Relaxed point defects in SbLiCu2O4 (C2/c)

Each is one defect in a periodic cell, named by the atoms that it adds and removes. Nearby atoms may have rearranged, and its site needn't be the most stable one. Unless it was free, the lattice is the bulk crystal's, which may come from another functional.

Li in place of one O atom (Cu20Li11O39Sb10, charge +1), loosely relaxed in r2SCAN:
80
Lattice="-7.487 -3.0954 4.9595 3.0491 -3.0954 10.1519 -6.0077 9.2863 -0.0776" pbc="T T T"
Cu -3.352 2.325 0.95
Li -6.293 6.879 1.172
O -1.68 2.259 1.697
O -1.606 -0.616 1.843
O -5.804 3.766 3.117
O -5.861 0.829 3.196
O -5.77 7.076 3.205
Li -2.399 2.313 3.414
Cu -10.09 6.995 3.597
Sb -7.065 2.244 3.698
Li -7.067 5.511 3.707
Sb -1.077 -0.901 3.771
Cu -4.08 4.164 3.766
Cu -4.21 0.532 3.876
O -8.388 0.89 4.106
O -2.301 3.961 4.25
O -8.358 7.037 4.174
O -8.333 3.756 4.276
O -2.387 0.623 4.353
O -6.58 2.44 5.648
O -12.59 5.6 5.554
O -0.587 -0.618 5.707
O -6.567 5.35 5.689
O -6.661 -0.743 5.814
Li -8.107 0.707 5.986
Cu -10.824 5.438 6.129
Sb -7.857 -2.197 6.196
Sb -7.837 3.993 6.224
Li -1.826 -2.425 6.294
Cu -4.908 -0.695 6.281
Sb -1.849 0.889 6.299
Cu -10.811 2.313 6.288
Cu -4.838 2.301 6.269
Li -1.854 3.81 6.293
Cu -4.847 5.426 6.268
O -9.108 5.357 6.699
O -3.137 -0.616 6.841
O -3.091 2.28 6.762
O -9.006 2.408 6.809
O -3.087 5.544 6.864
O -7.266 3.876 8.135
O -7.311 -2.435 8.151
O -1.373 0.683 8.234
O -1.327 -2.171 8.284
Cu -5.49 -2.553 8.607
Cu -11.502 3.83 8.703
Cu -5.504 3.947 8.673
Li -8.512 5.507 8.73
Sb -2.651 -0.859 8.784
Sb -8.311 2.107 8.776
Li -2.506 2.453 8.828
Sb -2.557 5.346 8.795
Cu 0.396 -2.244 8.866
Cu -5.706 1.353 8.891
Li -7.324 -0.751 9.105
O -3.841 -2.28 9.29
O -9.723 3.653 9.283
O -3.809 3.976 9.323
O -3.929 0.669 9.396
O 2.167 -2.412 9.457
O -2.107 -0.642 10.708
O -2.038 -3.922 10.836
O -8.025 -0.847 10.806
O -1.995 2.237 10.843
O -8.033 2.452 10.801
Cu -6.303 -3.896 11.22
Sb -9.302 3.972 11.21
Li -3.319 -2.426 11.316
Sb -3.303 0.904 11.322
Cu -6.271 2.341 11.348
Cu -0.333 -3.849 11.441
Cu -6.361 -0.715 11.558
O -4.582 -3.963 11.776
O -4.529 2.293 11.842
O -4.548 -0.61 11.929
O -8.822 3.789 13.197
O -8.776 0.878 13.295
Cu -7.079 -2.283 13.737
Li -4.139 -3.755 13.754
Cu -7.051 0.8 13.859

Li in place of one O atom (Cu20Li11O39Sb10, charge -1), loosely relaxed in r2SCAN:
80
Lattice="-7.487 -3.0954 4.9595 3.0491 -3.0954 10.1519 -6.0077 9.2863 -0.0776" pbc="T T T"
Li -6.362 6.866 1.196
Cu -3.384 5.369 1.335
Cu -3.472 2.347 1.358
O -1.627 -0.649 1.82
O -1.673 2.274 1.776
O -5.91 3.79 3.133
O -5.897 0.852 3.217
O -5.811 7.056 3.214
Cu -10.139 7.003 3.643
Cu -4.149 0.759 3.72
Sb -7.132 2.252 3.677
Li -1.431 2.324 3.736
Cu -4.114 3.931 3.659
Li -7.08 5.51 3.717
Sb -1.107 -0.895 3.76
O -8.415 0.889 4.144
O -2.386 3.937 4.247
O -8.39 7.04 4.171
O -2.354 0.67 4.25
O -8.398 3.755 4.292
O -6.61 2.469 5.616
O -12.635 5.579 5.57
O -6.689 -0.787 5.711
O -0.602 -0.64 5.68
O -6.612 5.327 5.678
Cu -4.874 -0.798 5.911
Cu -4.778 2.643 5.936
Li -8.129 0.685 5.999
Cu -10.871 5.443 6.13
Sb -7.892 -2.193 6.224
Sb -1.836 0.93 6.228
Sb -7.881 3.976 6.232
Li -1.823 -2.445 6.273
Cu 1.154 -0.798 6.266
Li -1.89 3.815 6.301
Cu -4.905 5.411 6.297
O -3.209 -0.473 6.616
O -3.163 2.3 6.736
O -9.158 5.332 6.691
O -9.055 2.384 6.814
O -3.147 5.551 6.891
Li -4.19 1.002 7.699
O -7.341 -2.455 8.136
O -1.257 0.922 8.074
O -7.313 3.832 8.133
O -1.321 -2.445 8.243
Cu -11.548 3.832 8.724
Cu -5.554 3.931 8.703
Li -8.593 5.366 8.737
Cu -5.584 -2.569 8.757
Sb -2.654 -1.118 8.848
Sb -8.4 2.079 8.804
Sb -2.613 5.336 8.821
Cu 0.363 -2.47 8.87
Li -2.329 2.464 8.897
Cu -6.146 1.128 9.325
O -9.767 3.631 9.316
O -3.837 3.945 9.32
O -3.907 -2.569 9.408
O 2.115 -2.444 9.486
O -4.292 0.868 9.539
O -8.112 -0.777 10.569
O -2.073 -3.942 10.889
O -2.063 2.238 10.852
O -8.117 2.467 10.876
O -2.19 -0.655 10.952
Cu -6.439 -0.683 11.302
Sb -3.415 0.919 11.3
Sb -9.36 3.984 11.261
Cu -0.355 -3.875 11.442
Li -3.368 -2.443 11.37
Cu -6.361 2.408 11.504
O -4.636 -3.977 11.869
O -4.687 -0.592 11.939
O -4.591 2.326 11.949
O -8.881 3.793 13.246
O -8.809 0.911 13.277
Cu -7.033 -2.115 13.595
Li -4.134 -3.753 13.828
Cu -7.089 0.83 13.843

Li in place of one O atom (Cu20Li11O39Sb10, charge -3), loosely relaxed in r2SCAN:
80
Lattice="-7.487 -3.0954 4.9595 3.0491 -3.0954 10.1519 -6.0077 9.2863 -0.0776" pbc="T T T"
Li -6.357 6.927 1.206
Cu -3.475 2.486 1.44
Cu -3.392 5.385 1.36
O -1.696 2.456 1.846
O -1.71 -0.847 1.941
O -5.912 0.874 3.146
O -5.926 3.793 3.138
O -5.805 7 3.292
Cu -10.112 6.954 3.645
Cu -4.173 0.783 3.702
Sb -7.146 2.247 3.659
Cu -4.124 3.947 3.666
Li -7.081 5.511 3.723
Sb -1.116 -0.926 3.795
Li -1.444 2.289 3.762
O -2.411 0.654 4.296
O -8.406 3.757 4.285
O -2.396 3.964 4.264
O -8.395 7.003 4.287
O -12.511 5.241 5.439
O -6.691 -0.447 5.602
O -6.633 2.476 5.592
O -6.594 5.317 5.679
O -0.689 -0.692 5.797
Cu -4.801 2.567 5.87
Cu -4.936 -0.45 5.964
Li -8.201 0.757 5.951
Cu -10.807 5.192 6.007
Sb -1.866 0.935 6.23
Sb -7.869 3.982 6.226
Li -1.833 -2.453 6.285
Sb -7.789 -2.019 6.255
Cu 1.097 -0.832 6.338
Li -1.9 3.826 6.271
Cu -4.871 5.406 6.259
O -3.272 -0.403 6.717
O -3.168 2.349 6.652
O -9.149 5.319 6.71
O -9.054 2.406 6.804
O -3.101 5.515 6.816
Li -4.125 1.258 7.83
O -1.313 0.989 8.091
O -7.302 3.81 8.125
O -1.323 -2.484 8.241
O -7.382 -2.479 8.459
Cu -5.534 3.878 8.649
Cu 0.428 -2.513 8.681
Cu -11.538 3.798 8.742
Li -8.59 5.357 8.743
Sb -8.391 2.056 8.783
Sb -2.602 5.297 8.799
Sb -2.621 -1.118 8.85
Cu -5.637 -2.564 9.009
Li -2.164 2.52 8.96
O -3.812 3.833 9.203
O 2.156 -2.491 9.298
Cu -6.172 1.024 9.311
O -9.744 3.642 9.291
O -3.877 -2.547 9.407
O -4.317 0.773 9.561
O -8.136 -0.763 10.594
O -8.086 2.483 10.816
O -2.068 -3.951 10.881
O -2.066 2.223 10.862
O -2.184 -0.645 10.984
Cu -6.451 -0.703 11.29
Sb -3.419 0.914 11.3
Sb -9.358 3.971 11.252
Li -3.336 -2.454 11.353
Cu -6.342 2.429 11.466
Cu -0.393 -4.021 11.571
O -4.64 -3.976 11.819
O -4.704 -0.585 11.933
O -4.586 2.314 11.951
O -8.779 0.904 13.126
O -8.842 3.776 13.205
Cu -7.075 -2.079 13.559
Li -4.144 -3.768 13.798
Cu -7.078 0.858 13.769
O -5.411 -2.191 14.233

Li in place of one Sb atom (Cu20Li11O40Sb9, charge -4), loosely relaxed in r2SCAN:
80
Lattice="-7.487 -3.0954 4.9595 3.0491 -3.0954 10.1519 -6.0077 9.2863 -0.0776" pbc="T T T"
Cu -3.357 2.433 1.193
Cu -3.386 5.352 1.236
Li -6.361 6.99 1.18
O -1.673 -0.829 1.831
O -1.734 2.33 1.797
O -5.856 0.879 3.132
O -5.866 3.734 3.114
O -5.829 7.008 3.244
Cu -4.063 3.812 3.624
Cu -10.047 7.01 3.62
Sb -1.073 -0.812 3.653
Sb -7.12 2.195 3.704
Li -7.107 5.585 3.707
Cu -4.158 0.78 3.801
Cu -4.116 6.97 3.806
O -8.392 0.862 4.197
O -8.327 7.09 4.234
O -8.382 3.745 4.279
O -2.392 3.977 4.341
O -2.398 0.664 4.381
O -6.594 2.486 5.626
O -12.537 5.368 5.569
O -6.514 -0.752 5.686
O -0.616 -0.664 5.737
O -6.57 5.34 5.727
Cu -10.806 5.348 6.077
Li -1.816 -2.372 6.239
Li -7.854 -2.111 6.221
Li -7.866 0.404 6.224
Cu -4.851 2.191 6.238
Sb -7.85 3.987 6.219
Cu -4.892 -0.665 6.298
Sb -1.84 0.858 6.277
Cu -4.849 5.449 6.335
Li -1.894 3.786 6.351
O -9.091 5.369 6.713
O -3.117 2.203 6.815
O -9.125 2.495 6.807
O -3.103 -0.664 6.887
O -3.065 5.533 6.866
O -1.341 0.636 8.248
O -7.342 0.86 8.232
O -7.336 3.744 8.157
O -7.37 -2.419 8.27
O -1.309 -2.255 8.34
Li -8.586 -0.797 8.526
Sb -8.607 2.198 8.735
Cu -5.563 3.857 8.714
Cu -5.624 -2.321 8.772
Sb -2.589 -0.898 8.809
Cu -5.609 0.75 8.76
Li -2.573 2.474 8.788
Li -8.587 5.505 8.752
Cu 0.459 -2.323 8.856
Cu 0.412 0.755 8.863
Sb -2.603 5.38 8.942
O -3.86 -2.256 9.304
O -9.829 3.753 9.311
O -3.846 3.906 9.266
O 2.206 -2.424 9.361
O -3.861 0.628 9.391
O -8.055 2.458 10.658
O -2.067 -3.959 10.825
O -8.093 -0.824 10.819
O -2.098 -0.659 10.752
O -2.069 2.219 10.807
Cu -6.327 -3.884 11.234
Cu -6.294 2.366 11.241
Li -3.32 -2.443 11.331
Sb -3.334 0.878 11.327
Sb -9.334 3.963 11.282
Cu -6.37 -0.772 11.364
Cu -0.352 -3.973 11.465
O -4.589 -3.931 11.773
O -4.585 2.233 11.849
O -4.601 -0.643 11.909
O -8.834 0.903 13.243
O -8.759 3.759 13.175
Cu -7.123 0.8 13.868
Li -4.094 -3.892 14.071

Li in place of one Sb atom (Cu20Li11O40Sb9, charge -3, atomic moments summing to 1 μB), loosely relaxed in r2SCAN:
80
Lattice="-7.487 -3.0954 4.9595 3.0491 -3.0954 10.1519 -6.0077 9.2863 -0.0776" pbc="T T T"
Cu -3.321 2.42 1.19
Cu -3.385 5.396 1.245
Li -6.363 6.99 1.182
O -1.677 -0.804 1.838
O -1.691 2.332 1.781
O -5.849 3.722 3.114
O -5.86 0.858 3.162
O -5.836 7 3.244
Cu -4.058 3.824 3.63
Cu -10.061 7.026 3.622
Sb -1.069 -0.819 3.66
Sb -7.124 2.198 3.704
Li -7.113 5.58 3.705
Cu -4.167 0.75 3.822
Cu -4.121 6.959 3.803
O -8.405 0.873 4.193
O -8.343 7.094 4.229
O -8.375 3.748 4.276
O -2.378 3.958 4.31
O -2.402 0.665 4.376
O -6.591 2.477 5.627
O -12.547 5.391 5.571
O -6.545 -0.738 5.686
O -0.628 -0.667 5.735
O -6.57 5.338 5.725
Cu -10.817 5.337 6.082
Li -1.826 -2.379 6.237
Li -7.864 -2.197 6.216
Li -7.868 0.491 6.222
Cu -4.843 2.249 6.233
Sb -7.849 3.987 6.219
Cu 1.151 -0.788 6.269
Cu -4.91 -0.672 6.261
Sb -1.839 0.861 6.276
Cu -4.851 5.448 6.338
Li -1.876 3.787 6.351
O -9.098 5.363 6.709
O -3.116 2.21 6.807
O -9.116 2.483 6.802
O -3.127 -0.653 6.883
O -3.066 5.528 6.867
O -1.347 0.634 8.241
O -7.323 0.872 8.235
O -7.335 3.749 8.157
O -7.362 -2.426 8.273
O -1.313 -2.256 8.334
Li -8.516 -0.794 8.543
Sb -8.599 2.204 8.735
Cu -5.559 3.853 8.712
Cu -5.621 -2.337 8.791
Cu 0.451 -2.34 8.844
Sb -2.588 -0.898 8.807
Cu -5.606 0.781 8.805
Li -2.568 2.476 8.792
Li -8.592 5.505 8.752
Sb -2.608 5.375 8.936
O -3.858 -2.253 9.305
O -9.832 3.746 9.313
O -3.845 3.9 9.272
O 2.19 -2.435 9.363
O -3.851 0.626 9.396
O -8.058 2.454 10.661
O -2.068 -3.963 10.835
O -8.085 -0.828 10.818
O -2.069 -0.654 10.752
O -2.06 2.222 10.813
Cu -6.295 2.338 11.238
Li -3.324 -2.446 11.335
Sb -3.325 0.878 11.328
Sb -9.343 3.96 11.286
Cu -6.358 -0.779 11.364
Cu -0.355 -3.973 11.476
O -4.598 -3.932 11.772
O -4.585 2.223 11.85
O -4.583 -0.651 11.909
O -8.829 0.906 13.25
O -8.77 3.767 13.184
Cu -7.075 -2.316 13.782
Cu -7.118 0.797 13.869
Li -4.164 -3.893 14.044

Cu in place of one O atom (Cu21Li10O39Sb10, charge +1), loosely relaxed in r2SCAN:
80
Lattice="-7.487 -3.0954 4.9595 3.0491 -3.0954 10.1519 -6.0077 9.2863 -0.0776" pbc="T T T"
Li -6.366 6.876 1.18
Cu -3.453 2.116 1.278
O -1.609 -0.656 1.838
O -1.69 2.211 1.784
O -5.799 3.737 3.143
O -5.869 0.838 3.218
O -5.785 7.062 3.217
Cu -10.092 6.989 3.62
Sb -7.097 2.233 3.705
Cu -3.993 3.902 3.664
Li -7.053 5.522 3.727
Sb -1.08 -0.9 3.782
Cu -4.141 0.737 3.769
Li -1.336 2.254 3.786
O -8.413 0.867 4.096
O -2.241 3.908 4.205
O -8.362 7.034 4.189
O -8.342 3.75 4.295
O -2.375 0.622 4.357
O -12.582 5.612 5.563
O -0.588 -0.639 5.724
O -6.59 2.45 5.673
O -6.565 5.362 5.703
O -6.613 -0.779 5.82
Li -8.967 0.779 5.871
Cu -10.82 5.481 6.14
Sb -7.869 -2.216 6.229
Cu -4.802 2.379 6.215
Sb -7.854 4.036 6.236
Li -1.808 -2.382 6.329
Cu -4.828 -0.855 6.251
Sb -1.847 0.889 6.296
Li -1.816 3.794 6.292
Cu -4.846 5.424 6.291
Cu -10.911 2.509 6.369
O -9.106 5.406 6.721
O -3.088 2.279 6.779
O -9.086 2.494 6.805
O -3.094 -0.644 6.863
O -3.084 5.536 6.875
Cu -6.63 0.756 7.089
O -7.285 3.856 8.147
O -7.362 -2.418 8.168
O -1.371 0.689 8.237
O -1.323 -2.19 8.343
Cu -5.592 -2.298 8.73
Sb -8.327 2.104 8.745
Cu -11.528 3.802 8.73
Cu -5.521 3.953 8.701
Li -8.571 5.523 8.744
Sb -2.624 -0.853 8.823
Li -2.556 2.446 8.832
Sb -2.558 5.345 8.809
Cu 0.394 -2.272 8.932
Cu -5.765 1.144 9.209
O -3.876 -2.229 9.305
O -9.746 3.637 9.292
O -3.82 3.989 9.337
O -3.873 0.682 9.437
O 2.18 -2.393 9.48
O -8.061 -0.855 10.713
O -2.05 -3.936 10.832
O -2.106 -0.659 10.77
O -8.032 2.429 10.767
O -2.039 2.271 10.864
Cu -6.301 -3.886 11.224
Sb -9.311 3.957 11.21
Li -3.348 -2.433 11.315
Cu -6.347 -0.727 11.321
Cu -0.338 -3.845 11.427
Sb -3.294 0.9 11.36
Cu -6.292 2.32 11.377
O -4.579 -3.969 11.785
O -4.585 -0.599 11.934
O -4.553 2.268 11.877
O -8.815 3.78 13.193
O -8.781 0.875 13.302
Cu -7.056 -2.298 13.589
Li -4.128 -3.766 13.756
Cu -7.062 0.807 13.881

Cu in place of one O atom (Cu21Li10O39Sb10, charge -1), loosely relaxed in r2SCAN:
80
Lattice="-7.487 -3.0954 4.9595 3.0491 -3.0954 10.1519 -6.0077 9.2863 -0.0776" pbc="T T T"
Cu -3.341 2.267 1.03
Li -6.373 6.889 1.186
Cu -3.378 5.391 1.271
O -1.649 2.246 1.692
O -1.496 -0.654 1.807
O -5.902 3.741 3.138
O -5.756 6.788 3.137
O -5.911 0.844 3.153
Li -2.247 2.318 3.491
Cu -9.986 6.979 3.583
Sb -7.14 2.208 3.7
Li -7.141 5.495 3.691
Cu -4.059 6.828 3.729
Sb -0.864 -0.945 3.827
Cu -4.209 4.1 3.811
Cu -4.291 0.664 3.951
O -8.448 0.891 4.188
O -8.277 7.039 4.207
O -8.374 3.743 4.315
O -2.45 4.007 4.312
O -2.545 0.695 4.493
O -6.588 -0.677 5.533
O -12.479 5.468 5.526
O -6.587 2.433 5.639
O -6.553 5.316 5.752
O -0.677 -0.73 6.104
Cu -10.752 5.322 6.106
Cu -4.908 -0.623 6.229
Li -7.94 0.67 6.154
Cu -4.811 2.306 6.23
Sb -7.813 3.956 6.244
Li -1.805 -2.414 6.302
Sb -1.893 0.822 6.345
Li -1.877 3.765 6.332
Cu -4.834 5.416 6.328
Sb -7.629 -2.143 6.37
Cu 1.102 -0.842 6.586
O -9.093 2.43 6.816
O -9.062 5.319 6.768
O -3.188 -0.658 6.94
O -3.094 2.258 6.852
O -3.068 5.554 6.896
Cu -5.426 -2.408 8.092
O -7.352 0.801 8.24
O -7.292 3.683 8.176
O -1.424 0.676 8.333
O -1.301 -2.269 8.455
Cu -5.529 3.841 8.747
Sb -2.62 -0.916 8.844
Cu -5.614 0.777 8.817
Cu 0.357 0.796 8.848
Sb -8.588 2.191 8.76
Li -2.555 2.419 8.823
Li -8.556 5.501 8.79
Cu -7.241 -1.242 8.921
Sb -2.555 5.327 8.852
Cu 0.455 -2.306 9.015
O -3.922 -2.282 9.247
O -9.792 3.752 9.326
O -3.811 3.933 9.309
O -3.88 0.618 9.428
O 2.259 -2.439 9.541
O -8.066 -0.916 10.732
O -8.068 2.407 10.685
O -2.118 -0.697 10.79
O -2.042 2.196 10.817
O -1.998 -3.962 10.873
Cu -6.304 2.31 11.243
Li -3.362 -2.437 11.329
Sb -3.33 0.873 11.34
Sb -9.291 3.978 11.285
Cu -0.228 -3.866 11.426
Cu -6.382 -0.761 11.414
O -4.578 -3.965 11.83
O -4.592 2.239 11.818
O -4.611 -0.637 11.926
O -8.728 3.72 13.189
O -8.791 0.852 13.255
Li -4.163 -3.781 13.846
Cu -7.088 0.77 13.875

Cu in place of one O atom (Cu21Li10O39Sb10, charge -3), loosely relaxed in r2SCAN:
80
Lattice="-7.487 -3.0954 4.9595 3.0491 -3.0954 10.1519 -6.0077 9.2863 -0.0776" pbc="T T T"
Li -6.37 6.937 1.181
Sb -0.686 1.058 1.253
Cu -3.379 2.539 1.438
O -7.768 8.255 1.915
O -1.67 2.684 2.072
O -5.875 0.827 3.195
O -5.826 3.737 3.164
O -5.787 6.98 3.287
Sb -7.102 2.226 3.7
Li -7.078 5.499 3.726
Cu -10.071 6.95 3.666
Sb -1.1 -0.971 3.808
Cu -4.179 0.664 3.831
Cu -4.087 3.886 3.831
Cu -4.05 6.865 3.809
Li -1.45 2.28 3.917
O -8.393 0.841 4.096
O -8.36 3.762 4.243
O -8.367 6.972 4.344
O -2.414 0.582 4.397
O -2.393 3.917 4.446
O -12.585 5.536 5.484
O -6.639 2.452 5.634
O -6.569 5.343 5.679
O -0.591 -0.675 5.756
O -6.678 -0.701 5.902
Li -8.352 0.883 5.958
Cu -10.844 5.452 6.022
Cu -4.828 -0.892 6.134
Cu -10.881 2.477 6.212
Sb -7.88 4.032 6.22
Cu -4.826 5.391 6.241
Li -1.851 -2.405 6.341
Sb -1.867 0.845 6.321
Li -1.887 3.766 6.344
Cu -4.934 2.189 6.416
O -9.118 2.53 6.693
O -9.151 5.404 6.684
O -3.14 2.19 6.839
O -3.04 5.471 6.791
O -3.092 -0.697 6.877
Cu -6.388 0.294 7.563
O -7.314 3.925 8.097
O -7.454 -2.483 8.208
O -1.331 0.648 8.244
O -1.345 -2.282 8.322
Cu 0.453 -2.366 8.595
Cu -5.556 3.972 8.637
Sb -8.391 1.992 8.745
Li -8.602 5.461 8.722
Cu -5.67 -2.305 8.769
Li -2.569 2.437 8.827
Sb -2.58 5.354 8.798
Sb -2.602 -0.916 8.852
O 2.229 -2.373 9.02
Cu -5.532 1.548 9.191
O -3.901 -2.263 9.317
O -9.75 3.657 9.266
O -3.854 3.966 9.28
O -3.77 0.646 9.449
O -2.057 -3.954 10.807
O -8.098 -0.875 10.75
O -2.026 -0.693 10.832
O -8.038 2.427 10.784
O -2.051 2.298 10.85
Cu -6.294 -3.893 11.215
Sb -9.311 3.922 11.19
Li -3.292 -2.454 11.31
Cu -6.355 -0.759 11.309
Sb -3.265 0.889 11.359
Cu -6.298 2.353 11.401
Cu -0.416 -4.079 11.556
O -4.55 -3.947 11.711
O -4.58 -0.631 11.922
O -4.545 2.235 11.888
O -8.761 3.76 13.145
O -8.817 0.846 13.254
Li -4.151 -3.808 13.688
Cu -7.05 -2.274 13.651
Cu -7.088 0.779 13.819

Cu in place of one Sb atom (Cu21Li10O40Sb9, charge -2, atomic moments summing to 1.9 μB), loosely relaxed in r2SCAN:
80
Lattice="-7.487 -3.0954 4.9595 3.0491 -3.0954 10.1519 -6.0077 9.2863 -0.0776" pbc="T T T"
Cu -3.312 2.294 1.159
Li -6.373 6.951 1.178
Cu -3.394 5.422 1.262
O -1.648 -0.714 1.828
O -1.651 2.233 1.773
O -5.854 3.729 3.119
O -5.865 0.849 3.183
O -5.838 7.03 3.221
Cu -10.068 7.009 3.614
Sb -1.088 -0.829 3.694
Sb -7.123 2.201 3.701
Cu -4.076 3.842 3.668
Li -7.11 5.569 3.7
Cu -4.148 0.774 3.785
Cu -4.124 6.967 3.796
O -8.393 0.859 4.204
O -8.347 7.08 4.205
O -8.376 3.743 4.277
O -2.373 3.95 4.294
O -2.39 0.663 4.37
O -6.595 2.467 5.631
O -12.58 5.479 5.575
O -6.583 -0.858 5.709
O -0.61 -0.649 5.712
O -6.577 5.335 5.725
Cu -10.832 5.398 6.1
Cu -7.858 -2.239 6.22
Li -7.86 0.47 6.224
Cu -4.836 2.294 6.219
Sb -7.854 3.981 6.219
Li -1.821 -2.391 6.251
Cu -4.922 -0.8 6.32
Sb -1.852 0.868 6.282
Li -1.865 3.783 6.339
Cu -4.858 5.428 6.331
O -9.107 5.356 6.708
O -3.117 2.226 6.809
O -9.121 2.476 6.805
O -3.124 -0.655 6.88
O -3.084 5.546 6.886
O -7.363 -2.414 8.203
O -1.338 0.637 8.234
O -7.329 0.861 8.232
O -7.337 3.745 8.158
O -1.305 -2.247 8.33
Li -8.554 -0.759 8.596
Cu -5.603 -2.312 8.711
Sb -8.598 2.207 8.737
Cu -5.562 3.863 8.716
Li -8.587 5.512 8.745
Sb -2.585 -0.892 8.806
Cu -5.61 0.764 8.811
Li -2.58 2.468 8.801
Cu 0.435 -2.311 8.914
Sb -2.596 5.366 8.899
O -3.863 -2.246 9.299
O -9.839 3.744 9.317
O -3.848 3.932 9.29
O 2.192 -2.416 9.43
O -3.845 0.633 9.398
O -2.062 -0.653 10.749
O -8.066 2.45 10.669
O -2.065 -3.95 10.829
O -8.083 -0.84 10.791
O -2.061 2.236 10.82
Cu -6.324 -3.873 11.229
Cu -6.3 2.324 11.243
Li -3.334 -2.437 11.334
Sb -3.318 0.88 11.333
Sb -9.335 3.972 11.274
Cu -6.359 -0.772 11.353
Cu -0.347 -3.898 11.456
O -4.598 -3.939 11.8
O -4.582 2.233 11.839
O -4.584 -0.649 11.907
O -8.783 3.763 13.183
O -8.825 0.896 13.272
Cu -7.061 -2.339 13.775
Cu -7.11 0.8 13.874
Li -4.116 -3.855 14.001

Cu in place of one Sb atom (Cu21Li10O40Sb9, charge -1, atomic moments summing to 0.9 μB), loosely relaxed in r2SCAN:
80
Lattice="-7.487 -3.0954 4.9595 3.0491 -3.0954 10.1519 -6.0077 9.2863 -0.0776" pbc="T T T"
Cu -3.317 2.296 1.185
Li -6.376 6.936 1.182
Cu -3.394 5.42 1.266
O -1.656 -0.69 1.838
O -1.649 2.238 1.762
O -5.848 3.72 3.115
O -5.864 0.838 3.193
O -5.841 7.033 3.221
Cu -10.072 7.02 3.609
Sb -1.082 -0.826 3.706
Sb -7.121 2.2 3.704
Cu -4.069 3.837 3.655
Li -7.113 5.566 3.697
Cu -4.154 0.764 3.8
Cu -4.121 6.965 3.78
O -8.397 0.858 4.202
O -8.355 7.084 4.197
O -8.374 3.746 4.275
O -2.367 3.944 4.273
O -2.395 0.657 4.376
O -6.591 2.467 5.631
O -12.577 5.492 5.572
O -6.584 -0.861 5.716
O -0.618 -0.654 5.72
O -6.574 5.341 5.723
Cu -10.83 5.406 6.085
Cu -7.857 -2.239 6.219
Li -7.859 0.494 6.221
Cu -4.833 2.309 6.218
Sb -7.851 3.983 6.216
Li -1.819 -2.393 6.264
Cu -4.913 -0.801 6.282
Sb -1.856 0.874 6.288
Li -1.855 3.782 6.33
Cu -4.858 5.432 6.335
O -9.111 5.358 6.698
O -3.117 2.234 6.81
O -9.118 2.474 6.797
O -3.13 -0.651 6.882
O -3.079 5.539 6.881
O -7.359 -2.41 8.218
O -1.339 0.631 8.236
O -7.319 0.863 8.226
O -7.335 3.751 8.156
O -1.308 -2.251 8.331
Li -8.539 -0.751 8.611
Cu -5.607 -2.321 8.737
Sb -8.591 2.208 8.727
Cu -5.564 3.869 8.721
Li -8.587 5.512 8.743
Sb -2.589 -0.894 8.811
Cu -5.607 0.775 8.816
Li -2.583 2.467 8.809
Cu 0.437 -2.324 8.893
Sb -2.599 5.362 8.892
O -3.864 -2.252 9.301
O -9.84 3.742 9.314
O -3.852 3.936 9.3
O 2.188 -2.415 9.414
O -3.846 0.63 9.4
O -8.068 2.45 10.663
O -2.059 -3.953 10.839
O -8.077 -0.843 10.794
O -2.059 -0.657 10.752
O -2.06 2.234 10.827
Cu -6.33 -3.871 11.233
Cu -6.301 2.31 11.234
Li -3.339 -2.44 11.333
Cu -6.35 -0.793 11.346
Sb -3.321 0.877 11.333
Sb -9.336 3.97 11.27
Cu -0.353 -3.887 11.483
O -4.602 -3.942 11.791
O -4.588 2.23 11.841
O -4.579 -0.655 11.91
O -8.781 3.76 13.181
O -8.822 0.893 13.283
Cu -7.063 -2.331 13.774
Cu -7.11 0.8 13.884
Li -4.132 -3.852 13.979

Cu in place of one Sb atom (Cu21Li10O40Sb9, charge -3, atomic moments summing to 1 μB), loosely relaxed in r2SCAN:
80
Lattice="-7.487 -3.0954 4.9595 3.0491 -3.0954 10.1519 -6.0077 9.2863 -0.0776" pbc="T T T"
Cu -3.308 2.338 1.187
Li -6.368 6.984 1.181
Cu -3.39 5.413 1.256
O -1.653 2.261 1.802
O -1.621 -0.686 1.859
O -5.856 3.732 3.124
O -5.865 0.857 3.162
O -5.833 7.017 3.23
Cu -10.056 7.004 3.606
Sb -1.067 -0.821 3.722
Sb -7.124 2.196 3.701
Cu -4.074 3.84 3.673
Li -7.109 5.577 3.701
Cu -4.154 0.768 3.789
Cu -4.115 6.956 3.795
O -8.4 0.86 4.191
O -8.337 7.077 4.211
O -8.382 3.742 4.265
O -2.369 3.95 4.298
O -2.406 0.652 4.399
O -12.599 5.51 5.546
O -6.599 2.473 5.625
O -6.586 -0.828 5.673
O -6.578 5.337 5.72
O -0.648 -0.687 5.785
Cu -10.846 5.416 6.061
Cu -7.858 -2.185 6.22
Li -7.864 0.458 6.217
Cu -4.844 2.282 6.219
Sb -7.86 3.986 6.203
Li -1.841 -2.383 6.255
Cu -4.941 -0.755 6.315
Cu 1.146 -0.802 6.306
Sb -1.865 0.863 6.296
Li -1.87 3.782 6.34
Cu -4.838 5.421 6.29
O -9.123 5.351 6.69
O -3.128 2.225 6.822
O -9.116 2.475 6.795
O -3.045 5.508 6.816
O -3.153 -0.645 6.91
O -7.338 3.745 8.141
O -7.322 0.86 8.224
O -1.349 -2.264 8.302
O -1.353 0.636 8.254
O -7.34 -2.425 8.415
Li -8.536 -0.782 8.596
Cu 0.424 -2.34 8.737
Sb -8.595 2.196 8.727
Cu -5.563 3.86 8.701
Li -8.587 5.508 8.746
Sb -2.593 -0.894 8.823
Cu -5.608 0.762 8.809
Cu 0.414 0.754 8.826
Li -2.582 2.473 8.805
Cu -5.599 -2.339 8.902
Sb -2.617 5.374 8.876
O 2.169 -2.428 9.217
O -9.821 3.748 9.297
O -3.852 3.919 9.287
O -3.831 -2.263 9.354
O -3.852 0.633 9.411
O -8.041 2.451 10.646
O -2.035 -3.964 10.83
O -8.098 -0.833 10.84
O -2.056 -0.643 10.759
O -2.061 2.247 10.823
Cu -6.282 2.336 11.231
Li -3.303 -2.448 11.338
Sb -3.31 0.887 11.336
Sb -9.318 3.964 11.262
Cu -6.359 -0.782 11.355
Cu -0.323 -3.89 11.485
O -4.581 -3.937 11.754
O -4.574 2.24 11.848
O -4.583 -0.637 11.909
O -8.764 3.747 13.158
O -8.836 0.894 13.27
Cu -7.12 0.804 13.87
Li -4.138 -3.878 13.992
